Relaxed surfaces of Ba6NiCu (P-31c)

Miller indices refer to the conventional cell with roughly a = 7.9 Å, c = 15.0 Å. A slab's termination, or an adsorbate's site, needn't be the most stable one. Unless it was free, the lattice is the bulk crystal's, which may come from another functional.

A (10-10) slab with CO2H added as an adsorbate (24 Ba, 1 C, 4 Cu, 1 H, 4 Ni and 2 O atoms), relaxed in RPBE with the first 16 atoms held:
36
Lattice="8.021 0 0 0 15.3148 0 0 0 27.3774" pbc="T T F"
Cu 0 11.486 6.661
Ba 2.645 1.729 6.758
Ba 5.376 5.928 6.758
Ba 2.628 9.446 6.757
Ba 5.393 13.526 6.757
Ni 3.972 0.012 8.848
Ni 4.049 7.646 8.848
Ba 6.563 9.608 8.922
Ba 1.459 13.364 8.922
Ba 6.507 1.91 9.022
Ba 1.514 5.747 9.022
Ba 2.627 1.829 11.128
Ba 5.394 5.829 11.128
Ba 2.752 9.497 11.186
Ba 5.269 13.475 11.186
Cu 0 3.829 11.311
Cu 4.039 11.493 13.556
Ba 6.743 1.804 13.693
Ba 1.303 5.822 13.684
Ba 6.708 9.495 13.71
Ba 1.338 13.46 13.744
Ba 2.529 1.943 15.896
Ba 5.537 5.758 15.903
Ni 0.089 7.659 15.931
Ba 2.664 9.612 15.898
Ni 0.02 0.004 15.997
Ba 5.446 13.237 16.068
O 3.561 12.208 17.992
Ba 6.661 1.849 18.058
Cu 4.02 3.847 18.066
Ba 1.41 5.89 18.083
Ba 6.806 9.584 18.083
C 4.57 11.451 18.22
Ba 1.371 13.619 18.204
O 4.325 10.477 19.217
H 3.367 10.485 19.473

A (10-10) slab with CO2H added as an adsorbate (24 Ba, 1 C, 4 Cu, 1 H, 4 Ni and 2 O atoms), relaxed in RPBE with the first 16 atoms held:
36
Lattice="8.021 0 0 0 15.3148 0 0 0 27.3774" pbc="T T F"
Cu 0 11.486 6.661
Ba 2.645 1.729 6.758
Ba 5.376 5.928 6.758
Ba 2.628 9.446 6.757
Ba 5.393 13.526 6.757
Ni 3.972 0.012 8.848
Ni 4.049 7.646 8.848
Ba 6.563 9.608 8.922
Ba 1.459 13.364 8.922
Ba 6.507 1.91 9.022
Ba 1.514 5.747 9.022
Ba 2.627 1.829 11.128
Ba 5.394 5.829 11.128
Ba 2.752 9.497 11.186
Ba 5.269 13.475 11.186
Cu 0 3.829 11.311
Cu 4.002 11.489 13.567
Ba 6.773 1.822 13.672
Ba 1.257 5.829 13.693
Ba 6.636 9.502 13.748
Ba 1.382 13.488 13.752
Ba 5.467 5.728 15.889
Ba 2.469 9.569 15.85
Ba 5.494 13.407 15.875
Ni 7.981 7.661 16.025
Ni 0.013 15.279 15.999
Ba 2.494 1.998 16.074
Ba 6.774 1.909 18.118
Ba 6.633 9.34 18.116
Ba 1.299 13.568 18.113
Ba 1.451 5.794 18.254
Cu 3.952 3.794 18.385
O 1.127 3.033 18.532
C 2.194 3.156 19.273
O 2.302 2.04 20.125
H 3.13 2.17 20.622

A (10-10) slab with CO2H added as an adsorbate (24 Ba, 1 C, 4 Cu, 1 H, 4 Ni and 2 O atoms), relaxed in RPBE with the first 16 atoms held:
36
Lattice="8.021 0 0 0 15.3148 0 0 0 27.3774" pbc="T T F"
Cu 0 11.486 6.661
Ba 2.645 1.729 6.758
Ba 5.376 5.928 6.758
Ba 2.628 9.446 6.757
Ba 5.393 13.526 6.757
Ni 3.972 0.012 8.848
Ni 4.049 7.646 8.848
Ba 6.563 9.608 8.922
Ba 1.459 13.364 8.922
Ba 6.507 1.91 9.022
Ba 1.514 5.747 9.022
Ba 2.627 1.829 11.128
Ba 5.394 5.829 11.128
Ba 2.752 9.497 11.186
Ba 5.269 13.475 11.186
Cu 0 3.829 11.311
Ba 1.269 5.813 13.639
Cu 4.007 11.495 13.588
Ba 6.781 1.825 13.723
Ba 6.664 9.544 13.759
Ba 1.38 13.492 13.794
Ba 5.469 5.726 15.704
Ni 7.993 7.67 15.924
Ba 2.521 9.551 15.897
Ba 5.51 13.41 15.917
Ba 2.571 1.933 15.961
Ni 0.019 0.01 16.086
Cu 4.267 4.251 18.038
Ba 1.214 5.709 18.03
Ba 6.595 2.022 18.231
Ba 6.646 9.105 18.181
Ba 1.272 13.604 18.175
C 6.029 5.166 18.744
O 7.09 4.559 19.154
H 4.86 6.592 19.294
O 5.763 6.315 19.577

A (10-10) slab with CO2H added as an adsorbate (24 Ba, 1 C, 4 Cu, 1 H, 4 Ni and 2 O atoms), relaxed in RPBE with the first 16 atoms held:
36
Lattice="8.021 0 0 0 15.3148 0 0 0 27.3774" pbc="T T F"
Cu 0 11.486 6.661
Ba 2.645 1.729 6.758
Ba 5.376 5.928 6.758
Ba 2.628 9.446 6.757
Ba 5.393 13.526 6.757
Ni 3.972 0.012 8.848
Ni 4.049 7.646 8.848
Ba 6.563 9.608 8.922
Ba 1.459 13.364 8.922
Ba 6.507 1.91 9.022
Ba 1.514 5.747 9.022
Ba 2.627 1.829 11.128
Ba 5.394 5.829 11.128
Ba 2.752 9.497 11.186
Ba 5.269 13.475 11.186
Cu 0 3.829 11.311
Cu 4.037 11.46 13.566
Ba 6.753 1.859 13.673
Ba 1.193 5.816 13.7
Ba 6.71 9.526 13.695
Ba 1.395 13.467 13.741
Ba 5.519 13.45 15.805
Ba 2.555 1.957 15.853
Ba 2.6 9.506 15.904
Ni 0.045 0.022 15.985
Ni 7.99 7.699 16.003
Ba 5.391 5.86 16.108
O 3.778 7.633 17.793
Ba 6.646 1.82 18.081
Ba 6.69 9.554 18.094
Ba 1.412 13.662 18.095
Cu 3.886 3.69 18.187
Ba 1.439 5.969 18.167
C 4.251 8.104 18.882
O 3.418 7.713 19.949
H 3.802 8.095 20.758

A (10-10) slab with CO2H added as an adsorbate (24 Ba, 1 C, 4 Cu, 1 H, 4 Ni and 2 O atoms), relaxed in RPBE with the first 16 atoms held:
36
Lattice="8.021 0 0 0 15.3148 0 0 0 27.3774" pbc="T T F"
Cu 0 11.486 6.661
Ba 2.645 1.729 6.758
Ba 5.376 5.928 6.758
Ba 2.628 9.446 6.757
Ba 5.393 13.526 6.757
Ni 3.972 0.012 8.848
Ni 4.049 7.646 8.848
Ba 6.563 9.608 8.922
Ba 1.459 13.364 8.922
Ba 6.507 1.91 9.022
Ba 1.514 5.747 9.022
Ba 2.627 1.829 11.128
Ba 5.394 5.829 11.128
Ba 2.752 9.497 11.186
Ba 5.269 13.475 11.186
Cu 0 3.829 11.311
Ba 1.258 5.81 13.641
Cu 4.011 11.516 13.587
Ba 6.786 1.83 13.725
Ba 6.633 9.528 13.789
Ba 1.365 13.474 13.776
Ba 5.464 5.712 15.731
Ba 2.598 1.868 15.843
Ni 7.99 7.652 15.923
Ba 2.503 9.583 15.862
Ba 5.513 13.429 15.951
Ni 0.049 0.003 16.074
Cu 3.998 3.822 17.974
Ba 1.39 5.848 18.068
Ba 1.296 13.602 18.168
Ba 6.785 2.1 18.254
Ba 6.669 9.015 18.316
O 7.459 4.489 19.652
O 7.22 6.732 19.763
C 6.871 5.542 20.064
H 5.992 5.417 20.734

A (10-10) slab with CO2H added as an adsorbate (24 Ba, 1 C, 4 Cu, 1 H, 4 Ni and 2 O atoms), relaxed in RPBE with the first 16 atoms held:
36
Lattice="8.021 0 0 0 15.3148 0 0 0 27.3774" pbc="T T F"
Cu 0 11.486 6.661
Ba 2.645 1.729 6.758
Ba 5.376 5.928 6.758
Ba 2.628 9.446 6.757
Ba 5.393 13.526 6.757
Ni 3.972 0.012 8.848
Ni 4.049 7.646 8.848
Ba 6.563 9.608 8.922
Ba 1.459 13.364 8.922
Ba 6.507 1.91 9.022
Ba 1.514 5.747 9.022
Ba 2.627 1.829 11.128
Ba 5.394 5.829 11.128
Ba 2.752 9.497 11.186
Ba 5.269 13.475 11.186
Cu 0 3.829 11.311
Cu 4.009 11.488 13.594
Ba 6.708 1.832 13.664
Ba 1.308 5.828 13.665
Ba 6.728 9.528 13.727
Ba 1.29 13.448 13.728
Ba 2.488 1.942 15.856
Ba 5.527 5.721 15.858
Ni 7.94 0.022 15.951
Ni 0.077 7.642 15.953
Ba 2.692 9.566 15.976
Ba 5.325 13.402 15.981
Ba 6.633 1.876 18.045
Cu 4.005 3.832 18.041
Ba 1.376 5.785 18.047
Ba 6.808 9.357 18.128
Ba 1.213 13.633 18.129
O 4.365 10.388 18.379
O 3.642 12.534 18.351
C 3.962 11.454 18.95
H 3.88 11.439 20.06

A (10-10) slab (24 Ba, 4 Cu and 4 Ni atoms), relaxed in RPBE with the first 16 atoms held:
32
Lattice="8.021 0 0 0 15.3148 0 0 0 27.3774" pbc="T T F"
Cu 0 11.486 6.661
Ba 2.645 1.729 6.758
Ba 5.376 5.928 6.758
Ba 2.628 9.446 6.757
Ba 5.393 13.526 6.757
Ni 3.972 0.012 8.848
Ni 4.049 7.646 8.848
Ba 6.563 9.608 8.922
Ba 1.459 13.364 8.922
Ba 6.507 1.91 9.022
Ba 1.514 5.747 9.022
Ba 2.627 1.829 11.128
Ba 5.394 5.829 11.128
Ba 2.752 9.497 11.186
Ba 5.269 13.475 11.186
Cu 0 3.829 11.311
Cu 4.009 11.486 13.558
Ba 6.766 1.842 13.686
Ba 1.254 5.814 13.689
Ba 6.637 9.491 13.747
Ba 1.381 13.482 13.744
Ba 2.559 1.945 15.947
Ba 5.465 5.71 15.95
Ba 2.497 9.565 15.851
Ba 5.518 13.407 15.85
Ni 7.978 7.668 16.024
Ni 0.039 15.306 16.021
Ba 6.65 1.796 18.109
Ba 1.381 5.869 18.114
Ba 6.654 9.388 18.116
Ba 1.355 13.581 18.112
Cu 4.011 3.828 18.209

A (10-10) slab with H added as an adsorbate (24 Ba, 4 Cu, 1 H and 4 Ni atoms), relaxed in RPBE with the first 16 atoms held:
33
Lattice="8.021 0 0 0 15.3148 0 0 0 27.3774" pbc="T T F"
Cu 0 11.486 6.661
Ba 2.645 1.729 6.758
Ba 5.376 5.928 6.758
Ba 2.628 9.446 6.757
Ba 5.393 13.526 6.757
Ni 3.972 0.012 8.848
Ni 4.049 7.646 8.848
Ba 6.563 9.608 8.922
Ba 1.459 13.364 8.922
Ba 6.507 1.91 9.022
Ba 1.514 5.747 9.022
Ba 2.627 1.829 11.128
Ba 5.394 5.829 11.128
Ba 2.752 9.497 11.186
Ba 5.269 13.475 11.186
Cu 0 3.829 11.311
Cu 3.996 11.474 13.571
Ba 6.767 1.855 13.686
Ba 1.236 5.839 13.699
Ba 6.636 9.501 13.741
Ba 1.379 13.489 13.74
Ba 5.513 13.43 15.828
Ba 2.568 1.923 15.942
Ba 2.462 9.567 15.868
Ba 5.45 5.712 16.019
Ni 0.048 15.3 16.018
Ni 7.896 7.622 16.173
H 7.182 6.99 17.545
Ba 6.668 1.779 18.105
Ba 1.37 13.582 18.121
Ba 1.413 5.874 18.173
Ba 6.588 9.413 18.162
Cu 3.998 3.756 18.251

A (10-10) slab with H added as an adsorbate (24 Ba, 4 Cu, 1 H and 4 Ni atoms), relaxed in RPBE with the first 16 atoms held:
33
Lattice="8.021 0 0 0 15.3148 0 0 0 27.3774" pbc="T T F"
Cu 0 11.486 6.661
Ba 2.645 1.729 6.758
Ba 5.376 5.928 6.758
Ba 2.628 9.446 6.757
Ba 5.393 13.526 6.757
Ni 3.972 0.012 8.848
Ni 4.049 7.646 8.848
Ba 6.563 9.608 8.922
Ba 1.459 13.364 8.922
Ba 6.507 1.91 9.022
Ba 1.514 5.747 9.022
Ba 2.627 1.829 11.128
Ba 5.394 5.829 11.128
Ba 2.752 9.497 11.186
Ba 5.269 13.475 11.186
Cu 0 3.829 11.311
Cu 4.027 11.47 13.569
Ba 6.76 1.841 13.685
Ba 1.183 5.814 13.683
Ba 6.695 9.538 13.684
Ba 1.397 13.489 13.752
Ba 5.498 13.433 15.844
Ba 2.566 1.95 15.926
Ba 2.551 9.517 15.902
Ni 0.039 0.009 16.018
Ba 5.362 5.82 16.021
Ni 7.95 7.699 15.971
H 3.971 7.745 17.498
Ba 6.378 9.246 18.027
Ba 6.685 1.857 18.104
Ba 1.628 6.135 18.075
Ba 1.318 13.579 18.12
Cu 3.956 3.772 18.23

A (10-10) slab with H added as an adsorbate (24 Ba, 4 Cu, 1 H and 4 Ni atoms), relaxed in RPBE with the first 16 atoms held:
33
Lattice="8.021 0 0 0 15.3148 0 0 0 27.3774" pbc="T T F"
Cu 0 11.486 6.661
Ba 2.645 1.729 6.758
Ba 5.376 5.928 6.758
Ba 2.628 9.446 6.757
Ba 5.393 13.526 6.757
Ni 3.972 0.012 8.848
Ni 4.049 7.646 8.848
Ba 6.563 9.608 8.922
Ba 1.459 13.364 8.922
Ba 6.507 1.91 9.022
Ba 1.514 5.747 9.022
Ba 2.627 1.829 11.128
Ba 5.394 5.829 11.128
Ba 2.752 9.497 11.186
Ba 5.269 13.475 11.186
Cu 0 3.829 11.311
Cu 3.987 11.45 13.574
Ba 6.785 1.837 13.694
Ba 6.638 9.512 13.711
Ba 1.361 13.424 13.736
Ba 1.281 5.839 13.789
Ba 2.501 9.351 15.831
Ba 5.492 13.385 15.836
Ba 5.29 5.691 15.925
H 2.794 6.638 15.918
Ba 2.559 1.836 15.951
Ni 7.753 7.727 16.018
Ni 0.031 15.245 16.023
Ba 1.392 5.883 17.945
Ba 6.645 1.756 18.091
Ba 6.617 9.397 18.13
Ba 1.348 13.491 18.1
Cu 3.957 3.757 18.243

A (10-10) slab with CH3 added as an adsorbate (24 Ba, 1 C, 4 Cu, 3 H and 4 Ni atoms), relaxed in RPBE with the first 16 atoms held:
36
Lattice="8.021 0 0 0 15.3148 0 0 0 27.3774" pbc="T T F"
Cu 0 11.486 6.661
Ba 2.645 1.729 6.758
Ba 5.376 5.928 6.758
Ba 2.628 9.446 6.757
Ba 5.393 13.526 6.757
Ni 3.972 0.012 8.848
Ni 4.049 7.646 8.848
Ba 6.563 9.608 8.922
Ba 1.459 13.364 8.922
Ba 6.507 1.91 9.022
Ba 1.514 5.747 9.022
Ba 2.627 1.829 11.128
Ba 5.394 5.829 11.128
Ba 2.752 9.497 11.186
Ba 5.269 13.475 11.186
Cu 0 3.829 11.311
Cu 4.001 11.485 13.557
Ba 6.733 1.853 13.688
Ba 1.292 5.811 13.693
Ba 6.644 9.488 13.747
Ba 1.358 13.477 13.738
Ba 2.522 1.932 15.905
Ba 5.511 5.706 15.918
Ba 2.502 9.567 15.856
Ba 5.495 13.395 15.852
Ni 7.996 0.001 16.023
Ni 8.008 7.686 16.014
Ba 6.535 1.812 18.1
Ba 6.707 9.378 18.114
Ba 1.303 13.601 18.111
Ba 1.481 5.791 18.183
Cu 3.955 3.895 18.336
C 3.328 4.5 20.192
H 3.389 5.589 20.405
H 2.316 4.15 20.493
H 4.024 4.028 20.909

A (10-10) slab with CH3 added as an adsorbate (24 Ba, 1 C, 4 Cu, 3 H and 4 Ni atoms), relaxed in RPBE with the first 16 atoms held:
36
Lattice="8.021 0 0 0 15.3148 0 0 0 27.3774" pbc="T T F"
Cu 0 11.486 6.661
Ba 2.645 1.729 6.758
Ba 5.376 5.928 6.758
Ba 2.628 9.446 6.757
Ba 5.393 13.526 6.757
Ni 3.972 0.012 8.848
Ni 4.049 7.646 8.848
Ba 6.563 9.608 8.922
Ba 1.459 13.364 8.922
Ba 6.507 1.91 9.022
Ba 1.514 5.747 9.022
Ba 2.627 1.829 11.128
Ba 5.394 5.829 11.128
Ba 2.752 9.497 11.186
Ba 5.269 13.475 11.186
Cu 0 3.829 11.311
Cu 4.007 11.455 13.594
Ba 6.747 1.847 13.666
Ba 1.23 5.829 13.688
Ba 6.683 9.523 13.715
Ba 1.374 13.473 13.759
Ba 5.463 13.467 15.807
Ba 2.51 1.958 15.921
Ba 5.413 5.701 15.883
Ni 8.011 0.017 16.005
Ni 7.919 7.635 15.971
Ba 2.565 9.519 16.049
Ba 6.572 1.832 18.094
Ba 1.266 5.871 18.073
Ba 6.373 9.371 18.077
Ba 1.252 13.633 18.116
Cu 3.928 3.867 18.151
C 3.678 8.73 18.74
H 2.569 8.608 18.785
H 4.082 7.806 19.213
H 3.851 9.54 19.488
